Relaxed structures from a DFT study of interstitial B at the perfect 60° dislocation in Si (Fd-3m)

They can include metastable forms and reference structures, such as a clean host or a free molecule. Learned potentials proposed many of the starting structures, and made any amorphous part.

The defect in the dipole's cell (BSi576, charge -1), relaxed in r2SCAN:
577
Lattice="18.2425 -18.9558 -1.0481 21.6862 18.9558 0.6063 0 0 15.3992" pbc="T T T"
Si 23.931 -0.394 -0.223
Si 17.631 -2.757 -0.069
Si 19.834 -16.198 0.017
Si 22.116 -15.402 0.025
Si 20.05 -6.718 0.047
Si 22.26 -5.921 0.042
Si 15.481 -3.591 0.003
Si 22.108 -3.554 -0.043
Si 24.316 -2.74 -0.027
Si 15.471 -15.422 0.065
Si 15.633 -13.073 0.14
Si 22.279 -13.033 0.072
Si 24.552 -12.271 0.109
Si 17.841 -12.245 0.09
Si 17.89 -9.886 0.108
Si 24.595 -9.877 0.104
Si 20.101 -9.082 0.08
Si 13.502 -6.821 0.148
Si 26.839 -6.65 0.11
Si 15.644 -5.942 0.086
Si 29.081 -3.309 0.111
Si 11.296 -3.177 0.143
Si 13.543 -9.136 0.182
Si 26.849 -9.076 0.16
Si 29.088 -5.76 0.171
Si 10.894 -0.927 0.328
Si 11.347 -9.866 0.354
Si 31.504 -2.616 0.357
Si 9.124 -6.142 0.486
Si 38.803 -0.416 0.519
Si 32.109 -0.288 0.471
Si 34.42 0.427 0.488
Si 6.907 -6.778 0.613
Si 9.141 -3.856 0.588
Si 34.933 2.747 0.737
Si 4.986 -2.751 0.757
Si 33.031 6.788 0.902
Si 5.432 -0.415 0.969
Si 7.707 0.309 1.037
Si 1.152 0.414 0.978
Si 30.81 3.937 0.983
Si 8.403 2.617 1.13
Si 30.81 6.203 1.074
Si 28.596 9.874 1.157
Si 28.688 3.13 1.317
Si 10.848 3.288 1.336
Si 10.846 5.74 1.29
Si 26.485 6.739 1.26
Si 13.088 9.058 1.305
Si 26.419 9.076 1.269
Si 15.369 12.284 1.347
Si 24.301 13.063 1.341
Si 29.24 0.904 1.395
Si 24.491 3.574 1.441
Si 17.686 5.915 1.419
Si 24.318 5.924 1.375
Si 13.1 6.632 1.351
Si 19.899 6.711 1.415
Si 19.84 9.076 1.389
Si 15.338 9.88 1.357
Si 22.053 9.876 1.365
Si 22.092 12.237 1.388
Si 17.648 13.042 1.396
Si 17.793 15.417 1.435
Si 24.451 15.416 1.414
Si 15.634 2.727 1.484
Si 22.338 2.745 1.511
Si 17.844 3.549 1.498
Si 20.095 16.199 1.464
Si 13.982 -0.454 1.667
Si 20.572 -0.407 1.696
Si 27.277 -0.28 1.707
Si 16.122 0.39 1.65
Si 22.761 0.403 1.679
Si 18.752 -15.399 1.946
Si 18.76 -3.562 1.873
Si 25.552 -3.494 1.927
Si 14.378 -2.804 1.922
Si 20.943 -2.757 1.857
Si 16.51 -16.233 1.967
Si 18.928 -13.038 2.003
Si 21.168 -12.237 1.995
Si 21.22 -9.868 2.004
Si 16.8 -9.089 2.039
Si 23.458 -9.079 2.017
Si 16.741 -6.737 2.011
Si 23.422 -6.697 1.978
Si 18.924 -5.922 1.963
Si 25.657 -5.88 2.012
Si 12.364 -3.9 2.047
Si 27.797 -2.609 1.979
Si 14.587 -12.248 2.078
Si 14.617 -9.913 2.101
Si 27.976 -9.923 2.103
Si 30.225 -6.62 2.122
Si 12.435 -6.182 2.126
Si 32.512 -5.875 2.237
Si 10.237 -9.154 2.317
Si 32.628 -3.488 2.272
Si 34.969 -2.75 2.339
Si 10.229 -6.855 2.373
Si 35.452 -0.414 2.408
Si 37.74 0.387 2.443
Si 8.12 -2.951 2.547
Si 31.306 0.701 2.464
Si 5.862 -5.967 2.563
Si 5.933 -3.639 2.654
Si 33.988 3.637 2.696
Si 10.847 -0.893 2.773
Si 31.794 2.969 2.809
Si 34.072 5.963 2.792
Si 2.189 -0.4 2.902
Si 4.478 0.404 2.939
Si 8.568 -0.669 2.957
Si 4.958 2.741 2.997
Si 29.71 6.868 3.031
Si 7.304 3.463 3.059
Si 7.424 5.855 3.09
Si 29.693 9.161 3.068
Si 27.55 6.058 3.223
Si 9.713 6.597 3.191
Si 11.964 9.902 3.211
Si 25.326 9.905 3.192
Si 25.347 12.239 3.243
Si 12.158 2.625 3.315
Si 27.641 3.741 3.305
Si 14.294 5.877 3.295
Si 21.022 5.917 3.344
Si 16.527 6.698 3.328
Si 23.209 6.724 3.299
Si 16.482 9.08 3.29
Si 23.144 9.079 3.283
Si 18.72 9.869 3.311
Si 18.761 12.242 3.32
Si 21.006 13.033 3.322
Si 19.011 2.753 3.443
Si 25.567 2.792 3.396
Si 14.406 3.495 3.373
Si 21.198 3.557 3.42
Si 21.171 15.395 3.38
Si 23.422 16.218 3.367
Si 12.695 0.307 3.496
Si 17.239 -0.418 3.613
Si 23.942 -0.388 3.641
Si 19.406 0.405 3.595
Si 26.114 0.478 3.618
Si 15.491 -3.596 3.848
Si 22.113 -3.551 3.801
Si 17.637 -2.762 3.787
Si 24.328 -2.738 3.818
Si 19.817 -16.198 3.861
Si 15.481 -15.426 3.914
Si 22.102 -15.396 3.87
Si 22.272 -13.029 3.918
Si 17.847 -12.248 3.94
Si 20.103 -9.082 3.928
Si 20.052 -6.717 3.892
Si 15.642 -5.95 3.941
Si 22.264 -5.919 3.888
Si 11.219 -2.993 3.857
Si 15.639 -13.071 3.982
Si 24.547 -12.267 3.954
Si 17.892 -9.887 3.956
Si 24.594 -9.874 3.95
Si 26.85 -9.076 4.008
Si 26.84 -6.65 3.96
Si 29.092 -5.763 4.02
Si 29.088 -3.311 3.965
Si 13.547 -9.174 4.059
Si 13.513 -6.864 4.052
Si 11.342 -9.895 4.208
Si 31.52 -2.647 4.197
Si 9.134 -6.091 4.325
Si 32.164 -0.331 4.332
Si 9.134 -3.793 4.413
Si 38.78 -0.423 4.361
Si 34.461 0.409 4.363
Si 6.921 -6.753 4.464
Si 5.005 -2.748 4.623
Si 34.944 2.743 4.583
Si 1.119 0.417 4.814
Si 30.832 3.795 4.808
Si 33.025 6.754 4.753
Si 5.536 -0.425 4.859
Si 30.814 6.091 4.896
Si 7.88 0.288 4.974
Si 8.438 2.623 4.991
Si 28.603 9.894 5.019
Si 10.854 5.746 5.143
Si 26.429 6.871 5.111
Si 26.394 9.176 5.119
Si 28.723 3.006 5.245
Si 10.865 3.296 5.194
Si 24.306 5.944 5.227
Si 13.105 6.634 5.201
Si 13.092 9.059 5.155
Si 19.837 9.079 5.239
Si 15.348 9.857 5.214
Si 22.052 9.879 5.216
Si 15.391 12.246 5.211
Si 22.089 12.241 5.24
Si 24.307 13.049 5.198
Si 15.623 2.727 5.329
Si 17.838 3.547 5.347
Si 24.465 3.588 5.311
Si 17.681 5.917 5.27
Si 19.896 6.712 5.266
Si 17.66 13.022 5.256
Si 17.822 15.391 5.306
Si 24.462 15.408 5.275
Si 20.104 16.189 5.321
Si 22.315 2.757 5.365
Si 13.853 -0.499 5.489
Si 20.562 -0.409 5.534
Si 16.022 0.379 5.482
Si 22.726 0.413 5.513
Si 27.232 -0.33 5.619
Si 18.763 -3.568 5.724
Si 20.944 -2.758 5.703
Si 16.513 -16.228 5.827
Si 18.755 -15.401 5.802
Si 21.168 -12.24 5.848
Si 23.415 -6.706 5.828
Si 18.93 -5.926 5.813
Si 12.292 -3.733 5.81
Si 25.537 -3.51 5.778
Si 14.38 -2.808 5.76
Si 27.782 -2.643 5.834
Si 18.928 -13.04 5.857
Si 14.598 -12.271 5.932
Si 21.218 -9.872 5.854
Si 16.802 -9.092 5.889
Si 23.456 -9.086 5.867
Si 16.747 -6.737 5.861
Si 12.386 -6.058 5.941
Si 25.648 -5.893 5.863
Si 14.63 -9.945 5.96
Si 27.975 -9.921 5.952
Si 30.226 -6.622 5.973
Si 32.518 -5.892 6.081
Si 32.641 -3.514 6.116
Si 10.242 -9.138 6.155
Si 10.219 -6.836 6.21
Si 34.978 -2.756 6.193
Si 35.484 -0.421 6.283
Si 37.763 0.387 6.308
Si 31.372 0.642 6.27
Si 29.077 0.899 6.28
Si 5.876 -5.951 6.417
Si 8.182 -2.948 6.422
Si 5.975 -3.622 6.516
Si 34.007 3.625 6.551
Si 34.078 5.953 6.644
Si 2.163 -0.398 6.723
Si 4.434 0.416 6.743
Si 31.826 2.916 6.673
Si 4.953 2.747 6.833
Si 8.77 -0.726 6.916
Si 7.301 3.478 6.896
Si 7.421 5.864 6.933
Si 29.736 6.812 6.868
Si 29.714 9.123 6.904
Si 27.51 6.188 7.033
Si 9.711 6.601 7.038
Si 27.597 3.912 7.063
Si 14.292 5.868 7.148
Si 23.142 9.086 7.137
Si 11.964 9.901 7.06
Si 25.327 9.911 7.081
Si 25.357 12.247 7.113
Si 12.161 2.592 7.174
Si 25.587 2.796 7.233
Si 14.404 3.483 7.227
Si 21.02 5.919 7.198
Si 16.524 6.693 7.187
Si 23.205 6.732 7.156
Si 16.48 9.076 7.156
Si 18.719 9.864 7.169
Si 18.759 12.235 7.185
Si 21.002 13.03 7.179
Si 21.163 15.392 7.241
Si 23.408 16.217 7.213
Si 19.003 2.752 7.294
Si 21.187 3.558 7.278
Si 17.228 -0.416 7.432
Si 12.76 0.278 7.419
Si 19.404 0.403 7.432
Si 23.821 -0.399 7.483
Si 25.962 0.437 7.459
Si 22.102 -3.559 7.649
Si 17.629 -2.758 7.63
Si 19.832 -16.2 7.713
Si 22.114 -15.402 7.722
Si 20.046 -6.721 7.744
Si 22.256 -5.925 7.738
Si 15.48 -3.593 7.702
Si 24.306 -2.738 7.663
Si 15.48 -15.426 7.777
Si 15.636 -13.074 7.846
Si 22.277 -13.034 7.77
Si 24.55 -12.274 7.807
Si 17.843 -12.247 7.792
Si 17.89 -9.887 7.807
Si 24.593 -9.879 7.802
Si 20.1 -9.084 7.778
Si 13.499 -6.828 7.846
Si 26.835 -6.657 7.809
Si 15.641 -5.946 7.785
Si 29.077 -3.318 7.818
Si 11.297 -3.176 7.843
Si 13.541 -9.145 7.879
Si 26.848 -9.081 7.858
Si 29.086 -5.769 7.872
Si 11.34 -9.875 8.05
Si 31.514 -2.677 8.021
Si 10.896 -0.927 8.027
Si 9.126 -6.14 8.186
Si 32.211 -0.399 8.153
Si 38.814 -0.421 8.223
Si 34.479 0.404 8.232
Si 6.911 -6.784 8.307
Si 9.141 -3.855 8.287
Si 4.982 -2.745 8.458
Si 34.943 2.743 8.452
Si 33.034 6.776 8.591
Si 5.429 -0.41 8.668
Si 7.707 0.309 8.736
Si 1.159 0.41 8.676
Si 28.957 0.973 8.679
Si 30.862 3.735 8.685
Si 8.402 2.617 8.828
Si 30.847 6.053 8.757
Si 28.6 9.865 8.849
Si 28.643 3.208 8.976
Si 10.848 3.287 9.034
Si 10.846 5.739 8.987
Si 13.1 6.63 9.049
Si 26.449 6.808 9.02
Si 13.088 9.054 9.005
Si 26.402 9.127 8.998
Si 17.685 5.915 9.123
Si 24.304 5.934 9.078
Si 19.897 6.712 9.121
Si 19.838 9.076 9.094
Si 15.34 9.873 9.075
Si 22.05 9.878 9.071
Si 22.09 12.238 9.093
Si 15.372 12.275 9.087
Si 17.651 13.031 9.117
Si 24.299 13.061 9.051
Si 24.449 15.415 9.12
Si 15.633 2.726 9.185
Si 22.32 2.751 9.215
Si 17.842 3.548 9.202
Si 24.472 3.582 9.151
Si 17.798 15.402 9.182
Si 20.098 16.195 9.185
Si 13.984 -0.456 9.369
Si 20.542 -0.409 9.404
Si 27.176 -0.295 9.411
Si 16.125 0.389 9.353
Si 22.716 0.407 9.402
Si 18.766 -15.393 9.647
Si 18.759 -3.564 9.571
Si 25.529 -3.501 9.618
Si 14.378 -2.807 9.623
Si 20.942 -2.757 9.555
Si 16.53 -16.219 9.678
Si 18.933 -13.032 9.705
Si 21.171 -12.236 9.695
Si 21.219 -9.869 9.703
Si 16.799 -9.089 9.738
Si 23.455 -9.084 9.716
Si 16.74 -6.737 9.71
Si 23.412 -6.704 9.674
Si 18.924 -5.923 9.662
Si 25.642 -5.892 9.708
Si 12.364 -3.905 9.746
Si 27.765 -2.625 9.675
Si 14.583 -12.246 9.781
Si 14.614 -9.912 9.801
Si 27.97 -9.932 9.802
Si 30.208 -6.636 9.827
Si 12.434 -6.187 9.825
Si 30.957 0.557 9.844
Si 10.237 -9.164 10.015
Si 32.485 -5.843 9.962
Si 32.548 -3.436 10.018
Si 10.229 -6.863 10.071
Si 34.928 -2.74 10.066
Si 35.508 -0.421 10.132
Si 8.122 -2.95 10.247
Si 37.776 0.397 10.153
Si 5.863 -5.965 10.255
Si 5.934 -3.638 10.349
Si 33.99 3.648 10.403
Si 10.848 -0.895 10.473
Si 34.06 5.968 10.493
Si 2.192 -0.4 10.604
Si 4.479 0.405 10.64
Si 8.568 -0.669 10.656
Si 4.956 2.741 10.695
Si 31.809 2.855 10.662
Si 29.727 6.819 10.692
Si 29.701 9.122 10.741
Si 7.303 3.461 10.757
Si 7.421 5.851 10.789
Si 27.565 6.027 10.919
Si 9.711 6.592 10.889
Si 11.96 9.891 10.908
Si 25.322 9.914 10.928
Si 12.157 2.624 11.015
Si 27.675 3.703 11.017
Si 14.292 5.876 10.996
Si 16.526 6.695 11.036
Si 23.207 6.722 11.009
Si 16.481 9.076 11.004
Si 23.143 9.077 10.987
Si 18.72 9.865 11.02
Si 18.763 12.235 11.035
Si 25.347 12.246 10.96
Si 21.007 13.031 11.03
Si 19.009 2.75 11.148
Si 25.58 2.786 11.079
Si 14.405 3.493 11.074
Si 21.195 3.556 11.13
Si 21.021 5.916 11.051
Si 21.177 15.393 11.093
Si 23.425 16.219 11.074
Si 12.696 0.306 11.196
Si 17.236 -0.42 11.322
Si 23.927 -0.387 11.342
Si 19.403 0.402 11.311
Si 26.093 0.47 11.353
Si 15.491 -3.6 11.548
Si 22.113 -3.55 11.501
Si 17.638 -2.765 11.488
Si 24.323 -2.734 11.519
Si 19.822 -16.197 11.563
Si 22.103 -15.4 11.571
Si 15.549 -15.336 11.62
Si 22.267 -13.037 11.619
Si 17.87 -12.214 11.643
Si 20.112 -9.07 11.628
Si 20.056 -6.709 11.592
Si 15.639 -5.955 11.641
Si 22.266 -5.916 11.589
Si 11.22 -2.995 11.555
Si 15.667 -13.009 11.69
Si 24.538 -12.283 11.655
Si 17.903 -9.865 11.658
Si 24.575 -9.897 11.65
Si 26.823 -9.115 11.707
Si 26.789 -6.71 11.658
Si 29.015 -5.861 11.719
Si 28.944 -3.467 11.665
Si 13.538 -9.181 11.761
Si 13.51 -6.87 11.753
Si 11.333 -9.91 11.909
Si 31.216 -2.664 11.878
Si 30.567 -0.384 11.916
Si 9.135 -6.097 12.023
Si 34.623 0.585 12.042
Si 6.922 -6.761 12.147
Si 9.134 -3.798 12.111
Si 38.793 -0.422 12.072
Si 32.363 1.04 12.162
Si 5.011 -2.75 12.322
Si 35.042 2.866 12.304
Si 1.126 0.419 12.518
Si 30.766 3.825 12.53
Si 32.998 6.736 12.458
Si 5.536 -0.425 12.56
Si 30.774 6.111 12.614
Si 7.88 0.287 12.674
Si 8.437 2.623 12.69
Si 28.606 9.886 12.691
Si 28.807 2.66 12.785
Si 10.851 5.745 12.843
Si 26.465 6.812 12.83
Si 26.412 9.132 12.829
Si 10.863 3.295 12.894
Si 24.321 5.93 12.925
Si 13.102 6.634 12.901
Si 13.087 9.058 12.856
Si 19.839 9.074 12.944
Si 15.339 9.871 12.918
Si 22.053 9.875 12.92
Si 22.095 12.237 12.944
Si 15.374 12.269 12.92
Si 24.308 13.056 12.907
Si 15.622 2.726 13.032
Si 24.484 3.575 13.005
Si 17.681 5.911 12.973
Si 19.896 6.707 12.971
Si 17.649 13.03 12.959
Si 17.803 15.4 13.013
Si 24.468 15.413 12.98
Si 20.094 16.194 13.023
B 29.225 0.644 13.075
Si 22.331 2.75 13.065
Si 17.838 3.542 13.051
Si 13.85 -0.501 13.191
Si 20.578 -0.41 13.247
Si 16.018 0.378 13.187
Si 22.75 0.406 13.233
Si 27.424 -0.231 13.274
Si 18.765 -3.569 13.426
Si 20.948 -2.76 13.407
Si 16.528 -16.214 13.525
Si 18.767 -15.394 13.505
Si 23.415 -6.701 13.531
Si 18.929 -5.929 13.514
Si 12.291 -3.735 13.51
Si 25.534 -3.496 13.485
Si 14.379 -2.81 13.46
Si 27.762 -2.607 13.536
Si 18.935 -13.032 13.558
Si 14.561 -12.289 13.637
Si 21.172 -12.236 13.55
Si 21.22 -9.867 13.556
Si 16.792 -9.099 13.59
Si 23.457 -9.083 13.569
Si 16.744 -6.742 13.562
Si 12.384 -6.06 13.641
Si 25.647 -5.886 13.564
Si 14.615 -9.958 13.663
Si 27.97 -9.926 13.653
Si 30.208 -6.63 13.671
Si 32.482 -5.828 13.764
Si 32.544 -3.408 13.781
Si 10.236 -9.147 13.856
Si 10.218 -6.843 13.91
Si 34.925 -2.709 13.861
Si 35.476 -0.383 13.973
Si 37.761 0.402 14.003
Si 5.881 -5.96 14.11
Si 8.184 -2.951 14.12
Si 5.979 -3.63 14.213
Si 33.897 3.569 14.261
Si 2.165 -0.395 14.428
Si 4.437 0.414 14.447
Si 31.66 2.889 14.431
Si 34.03 5.91 14.353
Si 4.954 2.745 14.536
Si 8.769 -0.727 14.615
Si 7.302 3.476 14.598
Si 7.419 5.861 14.635
Si 29.712 6.864 14.562
Si 29.692 9.159 14.599
Si 30.404 0.854 14.72
Si 27.717 3.654 14.678
Si 27.575 5.988 14.696
Si 9.71 6.599 14.74
Si 14.289 5.869 14.848
Si 16.478 9.075 14.848
Si 23.151 9.077 14.835
Si 11.96 9.897 14.762
Si 25.338 9.897 14.774
Si 25.364 12.237 14.81
Si 12.159 2.593 14.874
Si 25.611 2.778 14.926
Si 14.402 3.484 14.927
Si 21.028 5.914 14.898
Si 16.522 6.692 14.884
Si 23.216 6.722 14.852
Si 18.717 9.864 14.866
Si 18.76 12.234 14.877
Si 21.002 13.029 14.875
Si 21.168 15.391 14.933
Si 23.41 16.223 14.911
Si 19.012 2.749 14.994
Si 21.199 3.553 14.976
Si 17.232 -0.415 15.134
Si 12.756 0.279 15.119
Si 19.41 0.401 15.135
Si 26.097 0.452 15.126
